Relaxed structures: amorphous Ni52Mg36P12

A learned potential made each cell by melting and quenching, and DFT then relaxed it at 0 K.

A cell of the glass, with its volume free (36 Mg, 52 Ni and 12 P atoms), relaxed in r2SCAN:
100
Lattice="11.1692 0 0 0 11.1692 0 0 0 11.1692" pbc="T T T"
Mg 10.919 6.735 0.211
Ni 4.617 8.171 0.297
Ni 3.797 4.396 0.485
Ni 8.202 0.547 0.621
Ni 6.11 1.733 0.738
P 5.251 6.035 0.704
Mg 10.028 9.809 0.656
Mg 4.04 10.924 0.658
Ni 7.685 5.8 0.921
Mg 2.527 6.612 0.986
Mg 8.139 3.154 1.059
Mg 6.995 8.24 1.173
Mg 11.063 3.502 1.432
Ni 6.34 10.75 1.732
Ni 4.025 2.217 1.751
Mg 1.367 10.81 1.942
Ni 0.742 8.244 2.122
Ni 3.014 8.847 2.165
Ni 9.191 4.937 2.519
Ni 0.382 5.799 2.534
Mg 9.415 7.557 2.516
Mg 10.018 1.106 2.557
Ni 1.79 2.024 2.595
Mg 5.642 4.146 2.551
Ni 4.453 6.559 2.609
Ni 8.369 10.114 2.601
Mg 2.516 4.398 2.705
Ni 5.301 9.006 2.713
Mg 6.432 1.451 3.265
Mg 3.877 0.073 3.499
Ni 10.711 9.844 3.463
Mg 6.983 6.564 3.672
Ni 2.228 6.879 3.837
Ni 11.048 3.279 3.872
P 4.051 8.087 4.115
Ni 3.817 2.56 4.223
P 10.307 5.273 4.342
Ni 1.048 0.672 4.403
Mg 8.389 3.344 4.406
Ni 11.072 7.296 4.373
Mg 1.761 9.308 4.591
Mg 6.692 9.887 4.574
P 9.095 10.783 4.572
P 1.742 2.732 4.82
Ni 9.046 8.675 4.881
Ni 10.043 1.446 5.139
Mg 3.983 5.386 5.096
Ni 1.213 4.892 5.208
Ni 7.718 0.942 5.471
Ni 5.376 0.975 5.556
Ni 6.453 4.838 5.564
Ni 4.433 9.744 5.586
Ni 8.917 6.361 5.679
P 5.129 3.118 5.866
P 1.288 6.917 6.092
Ni 3.328 7.654 6.098
Ni 10.211 3.973 6.236
Mg 2.945 0.639 6.332
Mg 11.152 10.63 6.39
Mg 5.979 7.368 6.471
Ni 10.73 8.149 6.529
Ni 0.686 2.059 6.647
Ni 3.014 3.415 6.593
P 8.213 4.618 6.758
Ni 7.055 2.761 6.862
Mg 8.406 8.901 7.334
Ni 2.376 5.62 7.423
P 3.571 9.272 7.504
Mg 9.278 1.466 7.556
Mg 6.116 10.85 7.552
Ni 4.84 2.054 7.81
Ni 1.71 8.158 7.919
Ni 7.677 6.224 8.119
Mg 10.415 6.209 8.087
Mg 5.403 4.552 8.281
Ni 8.988 3.848 8.549
P 0.585 0.955 8.595
Ni 2.515 1.953 8.567
Ni 2.141 10.602 8.644
Mg 0.547 3.746 8.69
Ni 6.28 8.422 8.811
Mg 10.9 9.391 8.953
Mg 3.901 6.997 9.126
P 4.077 0.614 9.269
Ni 2.994 4.223 9.306
Mg 7.072 2.09 9.497
Ni 1.465 6.297 9.527
Ni 4.297 9.655 9.464
Ni 8.693 10.675 9.566
P 7.873 4.944 10.046
Mg 8.518 7.836 10.002
Ni 6.301 6.515 10.104
Ni 4.47 2.431 10.33
Mg 10.055 1.688 10.414
Mg 6.45 10.38 10.453
Ni 9.928 4.582 10.636
Mg 2.032 8.893 10.695
Ni 6.075 4.134 10.964
Mg 2.079 2.171 11.13
Ni 1.411 4.659 11.135

A cell of the glass, with its volume free (36 Mg, 52 Ni and 12 P atoms), relaxed in r2SCAN:
100
Lattice="11.1455 0 0 0 11.1455 0 0 0 11.1455" pbc="T T T"
Ni 6.215 7.545 0.413
P 6.097 2.851 0.478
P 9.859 5.235 0.521
Mg 2.467 1.655 0.61
Mg 2.357 9.325 0.571
Mg 8.506 10.552 0.817
Ni 10.962 9.724 0.86
Ni 10.799 1.127 1.142
Mg 7.378 5.252 1.147
Ni 2.762 5.699 1.087
Mg 0.3 7.207 1.242
Mg 5.474 10.037 1.153
Ni 4.01 3.65 1.304
Ni 4.875 1.315 1.427
Ni 4.051 7.643 1.488
Ni 7.37 1.506 1.718
Ni 9.556 3.361 1.696
Mg 0.776 4.666 2.16
Ni 1.479 11.084 2.206
Ni 5.057 5.715 2.409
Ni 6.157 3.444 2.592
P 9.34 1.499 2.717
Ni 9.425 5.631 2.689
P 3.373 0.647 2.865
Mg 9.127 8.439 2.879
Ni 0.763 8.937 2.922
Ni 10.402 10.726 2.926
Ni 2.183 6.927 3.018
Mg 6.188 7.842 3.041
Ni 3.091 4.725 3.39
Mg 3.325 9.29 3.467
Ni 8.153 10.974 3.469
Mg 1.482 2.286 3.608
Ni 4.109 2.56 3.554
Mg 5.803 0.547 3.759
Ni 11.012 6.936 3.838
Ni 7.28 5.338 3.935
Ni 7.78 2.444 3.957
Mg 10.034 3.638 4.243
P 5.181 4.511 4.274
Ni 7.162 9.462 4.676
Ni 9.92 1.096 4.814
Mg 1.042 10.834 4.775
P 9.305 6.044 4.973
Mg 3.898 6.902 4.982
Ni 1.528 8.183 4.963
Ni 3.636 0.723 5.17
Mg 1.257 5.381 5.293
Ni 5.045 9.337 5.352
Ni 5.686 2.683 5.5
Mg 9.391 9.465 5.739
Mg 3.172 3.267 5.89
Mg 6.819 7.271 5.908
Mg 7.568 0.788 5.973
Ni 0.622 2.526 6.032
Mg 7.748 4.157 6.18
Ni 10.805 7.338 6.216
Ni 5.266 4.972 6.438
Ni 2.899 9.655 6.402
P 9.707 2.29 6.62
Ni 10.282 4.505 6.637
P 0.798 9.202 6.824
P 4.716 10.927 6.832
Ni 10.704 0.129 6.97
Ni 8.807 6.343 7.131
Ni 2.091 7.287 7.137
Ni 6.699 9.766 7.092
Mg 1.92 0.674 7.329
P 3.492 5.748 7.387
Ni 4.13 1.753 7.689
P 5.927 2.994 7.693
Mg 4.436 8.313 7.862
Ni 8.093 2.402 8.08
Ni 8.315 8.364 8.061
Mg 1.328 4.166 8.173
Ni 6.204 0.735 8.297
Ni 10.471 9.256 8.374
Ni 10.689 2.135 8.513
Ni 4.166 4.113 8.588
Mg 10.967 6.695 8.555
Mg 8.663 11.055 8.636
Mg 6.719 6.284 8.815
Ni 1.926 9.186 8.841
Mg 9.173 4.534 9.101
Ni 2.225 2.069 9.287
Mg 3.916 10.984 9.583
Ni 6.604 3.614 9.677
Mg 6.568 9.382 9.66
Mg 2.564 6.777 9.769
Mg 0.4 0.152 9.912
Ni 4.478 2.338 10.184
P 0.264 8.629 10.215
Ni 4.375 8.438 10.45
Ni 2.654 4.076 10.503
Ni 6.485 0.758 10.641
Mg 8.684 2.096 10.644
Mg 8.845 7.68 10.649
Ni 0.662 5.391 10.678
Mg 0.222 3.035 10.78
Mg 4.888 5.419 10.848

A cell of the glass, with its volume free (36 Mg, 52 Ni and 12 P atoms), relaxed in r2SCAN:
100
Lattice="11.1687 0 0 0 11.1687 0 0 0 11.1687" pbc="T T T"
P 6.453 2.06 0.015
Ni 5.916 4.173 0.2
Ni 9.313 7.971 0.361
P 5.453 9.933 0.454
P 8.995 10.165 0.47
Mg 3.611 5.493 0.806
Ni 7.161 0.205 0.929
Ni 7.229 8.909 1.05
Mg 1.214 0.932 1.176
Ni 8.194 2.635 1.153
Ni 3.367 10.235 1.212
Ni 9.659 0.803 1.304
Mg 0.251 9.294 1.509
Mg 8.482 5.031 1.606
Ni 1.477 6.943 1.676
Ni 5.93 2.317 2.08
Mg 0.886 4.398 2.088
Ni 10.363 6.553 2.16
P 2.885 8.474 2.386
P 8.414 7.598 2.474
Mg 5.656 7.709 2.546
Mg 3.455 2.475 2.565
P 9.829 2.467 2.776
Mg 5.575 4.812 2.792
Ni 8.962 9.773 2.817
Mg 5.392 11.134 2.991
Ni 7.97 0.984 3.181
Ni 10.788 0.493 3.269
Ni 3.375 6.514 3.269
Ni 10.02 4.438 3.706
Mg 2.273 10.811 3.683
Mg 7.684 3.317 3.938
Ni 7.742 6.05 3.854
Ni 1.462 8.408 4.019
P 10.89 9.682 4.095
Mg 0.736 6.112 4.235
Ni 9.878 7.742 4.231
Ni 4.045 8.742 4.22
Ni 5.241 2.636 4.335
Mg 0.928 2.402 4.401
P 7.565 10.742 4.746
Mg 3.505 4.452 4.832
Ni 5.312 6.571 4.874
Mg 7.364 8.188 5.148
Ni 6.258 4.568 5.443
Ni 5.608 10.068 5.357
Ni 0.426 0.008 5.52
Mg 9.384 1.435 5.514
Ni 6.701 1.345 5.629
Mg 3.975 0.915 5.737
Ni 8.776 5.033 5.686
Ni 9.338 9.812 5.658
Mg 2.937 7.122 5.917
Ni 3.012 9.668 6.143
Mg 0.001 4.539 6.42
Mg 0.505 8.628 6.493
Ni 9.567 7.05 6.596
Ni 5.128 8.066 6.675
Ni 0.239 2.074 6.869
Ni 5.094 2.985 6.887
Ni 4.612 5.347 7.016
Mg 2.511 3.055 7.08
Ni 1.868 0.498 7.191
Ni 7.604 10.702 7.215
Mg 7.655 3.314 7.256
Mg 7.128 6.305 7.298
P 8.914 8.836 7.565
Ni 4.985 10.292 7.61
P 5.991 1.067 7.691
Ni 2.303 5.556 7.707
Mg 10.445 11.129 7.919
Ni 9.501 5.105 8.155
Ni 0.222 6.56 8.195
P 2.889 10.168 8.255
Ni 9.936 2.794 8.399
Ni 2.213 8.093 8.434
Ni 3.864 1.153 8.476
Ni 0.584 4.235 8.949
Ni 5.931 4.996 9.006
Mg 4.319 6.936 8.983
Mg 6.574 8.885 8.974
Ni 8.937 7.227 9.108
Ni 5.923 2.621 9.224
Mg 1.297 1.716 9.334
Mg 3.728 3.92 9.375
Ni 8.896 9.688 9.541
Mg 8.406 1.087 9.64
Mg 0.035 8.636 9.669
Ni 6.006 0.221 9.795
Ni 4.242 9.655 9.874
Mg 8.091 4.123 9.989
Ni 1.962 6.003 9.997
Ni 1.913 10.566 10.173
Ni 10.752 11.08 10.536
Mg 10.702 5.94 10.747
P 1.611 3.897 10.898
Mg 6.819 6.655 10.895
Mg 3.954 1.194 11.025
Mg 10.401 2.768 10.977
Mg 2.595 8.209 10.999

A cell of the glass, with its volume free (36 Mg, 52 Ni and 12 P atoms), relaxed in r2SCAN:
100
Lattice="11.1284 0 0 0 11.1284 0 0 0 11.1284" pbc="T T T"
Ni 8.254 1.23 0.012
Ni 1.182 4.298 0.143
Mg 3.349 2.873 0.205
P 8.604 10.146 0.245
Ni 2.287 8.443 0.517
Ni 1.183 1.535 0.602
Ni 9.194 7.163 0.785
Ni 10.648 9.103 0.811
P 4.101 7.293 1.073
Ni 7.814 4.952 1.224
Mg 5.18 4.687 1.56
Ni 4.834 1.431 1.687
Mg 10.376 5 1.709
Mg 6.719 7.421 1.696
Ni 1.299 10.487 1.821
Ni 7.446 11.049 1.929
Mg 10.147 0.869 1.953
Mg 1.964 6.074 2.039
P 2.72 0.978 2.059
Mg 7.292 2.407 2.206
Mg 5.014 10.046 2.182
Mg 1.417 3.283 2.637
Mg 8.854 9.052 2.591
Ni 11.071 7.571 2.671
Ni 4.547 6.677 3.09
Mg 2.425 8.656 3.161
P 8.473 4.36 3.322
Ni 8.868 6.539 3.287
Ni 6.626 5.448 3.451
Ni 1.148 1.009 3.687
Ni 5.987 0.889 3.769
Ni 6.865 9.885 3.922
Ni 0.436 5.352 4.055
Mg 5.459 3.432 4.346
Mg 11.063 9.812 4.276
Mg 3.585 1.36 4.395
Mg 8.485 0.454 4.475
Mg 2.901 5.3 4.611
Mg 6.436 7.665 4.637
P 10.402 7.076 4.791
Ni 7.817 2.981 4.857
Mg 10.294 3.143 4.948
Ni 3.711 7.611 5.049
Ni 8.736 8.614 5.032
Ni 1.63 3.28 5.298
Ni 1.309 7.788 5.327
Mg 4.692 9.922 5.299
Ni 2.24 10.295 5.336
Ni 5.232 5.699 5.462
Mg 8.116 5.584 5.705
Ni 10.585 0.741 5.789
P 1.493 1.161 5.873
Mg 6.114 1.114 6.324
Ni 6.982 9.792 6.31
Ni 10.882 5.614 6.476
Ni 8.513 1.632 6.766
Ni 10.168 7.999 6.783
Ni 9.247 10.258 6.842
Mg 4.088 3.529 6.874
Ni 5.206 7.839 6.851
Ni 6.808 3.488 6.985
P 1.678 4.691 7.027
Ni 3.321 6.174 6.999
Ni 3.008 8.686 7.047
Mg 0.658 9.977 7.271
Mg 3.202 0.22 7.596
Ni 1.711 2.496 7.629
Mg 7.728 7.989 7.764
Mg 9.191 4.079 7.867
Mg 5.804 5.684 7.886
Mg 1.13 7.167 7.974
Mg 10.371 1.321 8.345
Ni 9.721 6.501 8.583
Mg 5.31 9.637 8.634
Ni 0.35 4.583 8.814
Mg 7.813 11.001 8.811
Ni 7.795 2.401 8.96
Ni 2.861 4.375 9.018
Mg 5.349 1.777 9.056
Ni 2.269 9.398 9.2
Mg 3.689 7.325 9.293
Ni 1.484 0.663 9.43
Mg 9.969 8.935 9.361
Ni 7.101 4.678 9.73
P 1.246 2.773 9.761
P 4.894 4.437 10.015
P 8.042 6.656 10.132
Ni 9.567 5.017 10.429
Ni 7.272 8.701 10.485
Ni 10.357 0.117 10.625
Ni 10.353 2.632 10.638
Ni 5.743 6.5 10.593
Mg 0.473 6.752 10.777
P 1.06 10.117 10.789
P 8.319 3.322 10.94
Mg 3.578 10.969 10.876
Ni 6.154 11.061 10.974
Ni 6.117 2.825 11.112
Ni 3.311 5.589 11.104
Ni 4.964 8.851 11.083

A cell of the glass, with its volume free (36 Mg, 52 Ni and 12 P atoms), relaxed in r2SCAN:
100
Lattice="11.1402 0 0 0 11.1402 0 0 0 11.1402" pbc="T T T"
Ni 7.14 1.173 0.154
Ni 9.554 7.622 0.317
Ni 5.311 7.441 0.443
Mg 9.732 1.303 0.623
Mg 8.467 9.943 0.957
Mg 1.302 2.584 1.136
Ni 9.249 4.219 1.086
Mg 0.832 5.642 1.184
Mg 5.52 10.111 1.414
Ni 3.58 5.906 1.61
Ni 7.386 7.783 1.586
Ni 0.596 0.02 1.738
Ni 3.062 0.139 1.66
Ni 7.119 3.051 1.813
Mg 3.035 8.632 1.908
Mg 4.294 3.405 2.019
Mg 6.177 5.558 2.166
Mg 11.043 8.589 2.173
Ni 7.64 0.754 2.354
Ni 9.514 6.485 2.394
Ni 9.329 2.425 2.79
Ni 10.833 4.186 3.015
Mg 5.298 1.244 3.395
Mg 9.872 0.119 3.496
Ni 0.485 1.941 3.474
Mg 2.132 4.184 3.541
Ni 2.208 6.77 3.463
Ni 2.794 1.589 3.561
Mg 8.412 4.527 3.616
P 0.136 6.24 3.643
P 7.941 7.468 3.595
Mg 5.185 7.844 3.645
Mg 7.078 9.991 3.833
Ni 4.01 10.299 3.798
Ni 4.314 5.507 3.977
Ni 6.151 3.656 4.063
Mg 1.456 10.414 4.069
Mg 7.77 1.705 4.667
Ni 6.825 6.063 4.799
Ni 4.017 3.224 5.037
Ni 3.164 8.173 5.135
Mg 10.149 2.857 5.322
Ni 0.384 4.902 5.379
Ni 0.742 7.418 5.427
Mg 9.345 6.453 5.539
Ni 7.437 8.252 5.617
Mg 10.005 9.356 5.639
Ni 3.794 1.058 5.804
P 5.387 4.794 5.81
Ni 5.277 9.487 5.841
Ni 0.037 0.498 5.883
Mg 1.672 2.581 5.918
P 3.239 10.173 5.913
Mg 2.821 5.689 6.054
Ni 7.678 4.228 6.223
Ni 5.205 6.907 6.519
P 7.235 10.315 6.487
Ni 1.423 9.366 6.707
Mg 6.1 2.373 6.792
Ni 8.81 0.659 6.868
P 0.165 6.111 7.135
P 8.752 2.737 7.447
Ni 9.815 4.649 7.449
Ni 10.725 8.084 7.729
Ni 8.605 9.11 7.702
Mg 7.719 6.566 7.841
Mg 4.987 0.075 7.9
Mg 2.041 0.416 7.912
Ni 10.919 2.136 7.85
Ni 5.717 4.787 7.927
Mg 3.718 8.497 7.915
Ni 6.253 8.834 7.942
Mg 3.736 3.155 7.978
Ni 1.311 4.49 7.99
Ni 1.786 7.097 8.027
Mg 10.578 10.71 8.329
Ni 3.585 5.706 8.494
Ni 7.734 4.052 8.87
P 1.538 2.666 9.247
Ni 5.511 6.865 9.191
Mg 7.695 10.854 9.224
Ni 1.477 9.243 9.276
Ni 8.904 1.858 9.409
Ni 6.004 2.314 9.454
P 9.583 8.62 9.563
Mg 0.089 6.595 9.764
Mg 10.462 3.807 9.959
P 5.451 8.97 9.959
Ni 0.545 0.975 10.158
Ni 7.471 8.292 10.206
Ni 5.492 11.115 10.272
Ni 2.224 4.467 10.352
Mg 4.923 4.67 10.508
Mg 2.954 7.109 10.464
Mg 3.64 1.555 10.608
Ni 3.566 9.678 10.681
Mg 7.784 5.888 10.815
P 7.794 3.179 10.857
Ni 10.782 9.829 10.944
P 1.696 10.551 11.124

A cell of the glass, with its volume free (36 Mg, 52 Ni and 12 P atoms), relaxed in r2SCAN:
100
Lattice="11.1444 0 0 0 11.1444 0 0 0 11.1444" pbc="T T T"
Ni 7.48 1.564 0.125
Mg 10.285 7.775 0.102
P 3.388 5.831 0.322
Mg 6.259 6.139 0.348
Ni 4.045 7.894 0.284
Mg 0.141 10.654 0.31
Ni 10.677 5.341 0.387
Ni 6.747 10.38 0.378
Ni 9.95 1.869 0.606
Mg 8.506 3.971 0.58
Ni 1.685 7.162 0.699
Ni 6.037 3.211 0.854
P 2.393 9.275 1.047
Ni 4.391 10.224 0.954
P 5.833 8.673 1.276
Mg 3.441 1.868 1.378
Mg 1.53 4.256 1.353
Ni 8.006 8.461 1.543
P 0.743 1.733 1.605
Ni 4.238 4.45 1.756
Mg 8.676 11.07 1.786
Ni 9.044 6.213 1.888
Mg 5.881 0.68 2.195
Ni 1.905 11.075 2.21
Ni 0.202 6.378 2.421
Ni 7.793 2.33 2.457
Mg 3.16 6.523 2.817
Mg 6.932 4.831 2.909
Ni 1.545 8.557 2.908
Mg 10.155 3.765 3.02
Ni 6.254 7.419 2.979
Ni 10.649 0.831 3.121
Mg 10.26 9.036 3.136
Ni 5.327 2.903 3.216
Mg 3.997 9.551 3.349
Ni 1.555 2.381 3.457
P 3.301 3.742 3.621
P 8.322 7.359 3.552
P 8.762 1.318 4.141
Ni 1.327 4.787 4.054
Mg 3.758 1.203 4.436
P 0.972 6.92 4.374
Ni 6.614 1.23 4.524
Ni 9.988 5.992 4.557
P 4.822 7.365 4.59
Mg 1.365 10.652 4.626
Ni 7.969 3.343 4.763
Mg 6.925 9.666 4.877
Ni 9.725 10.746 5.048
Ni 2.746 8.109 5.138
Ni 9.026 8.178 5.397
Ni 0.28 8.612 5.496
Mg 11.118 2.002 5.638
Mg 6.956 6.202 5.599
Ni 2.42 3.189 5.671
Mg 5.564 3.401 5.718
Mg 3.325 5.627 5.684
Ni 3.951 10.241 5.867
P 9.315 4.439 5.98
Ni 5.363 0.937 6.484
Mg 0.639 5.107 6.567
Ni 2.218 0.693 6.737
Mg 8.11 1.608 6.778
Ni 9.003 6.33 7.047
Mg 4.756 8.151 6.988
Ni 0.132 10.668 6.958
P 3.7 2.169 7.118
Ni 7.346 8.144 7.193
Ni 2.1 9.4 7.173
Mg 8.984 9.897 7.331
Ni 6.319 10.206 7.31
Ni 7.553 4.156 7.392
Ni 2.264 7.081 7.507
Ni 9.996 3.587 7.801
Ni 3.487 4.268 7.755
Mg 10.963 7.717 7.781
P 5.573 4.818 8.019
Mg 1.259 2.772 8.192
Mg 5.866 2.211 8.641
Ni 6.853 6.421 8.573
Mg 4.123 10.615 8.586
Ni 1.434 0.007 8.892
Mg 10.247 1.04 9.101
Ni 8.787 8.026 9.076
Ni 3.246 1.687 9.208
Mg 4.114 6.527 9.169
Ni 10.729 9.673 9.193
Mg 7.441 0.107 9.288
Ni 8.454 2.725 9.418
Mg 9.101 5.484 9.425
Mg 1.319 5.502 9.563
Mg 1.988 8.666 9.638
Mg 6.326 8.647 9.692
Ni 6.658 4.222 9.85
Ni 10.706 3.494 10.115
Mg 4.066 3.706 10.329
Ni 1.245 1.896 10.671
Ni 8.903 9.789 10.675
Ni 5.118 0.997 10.783
Ni 2.695 11.103 10.85
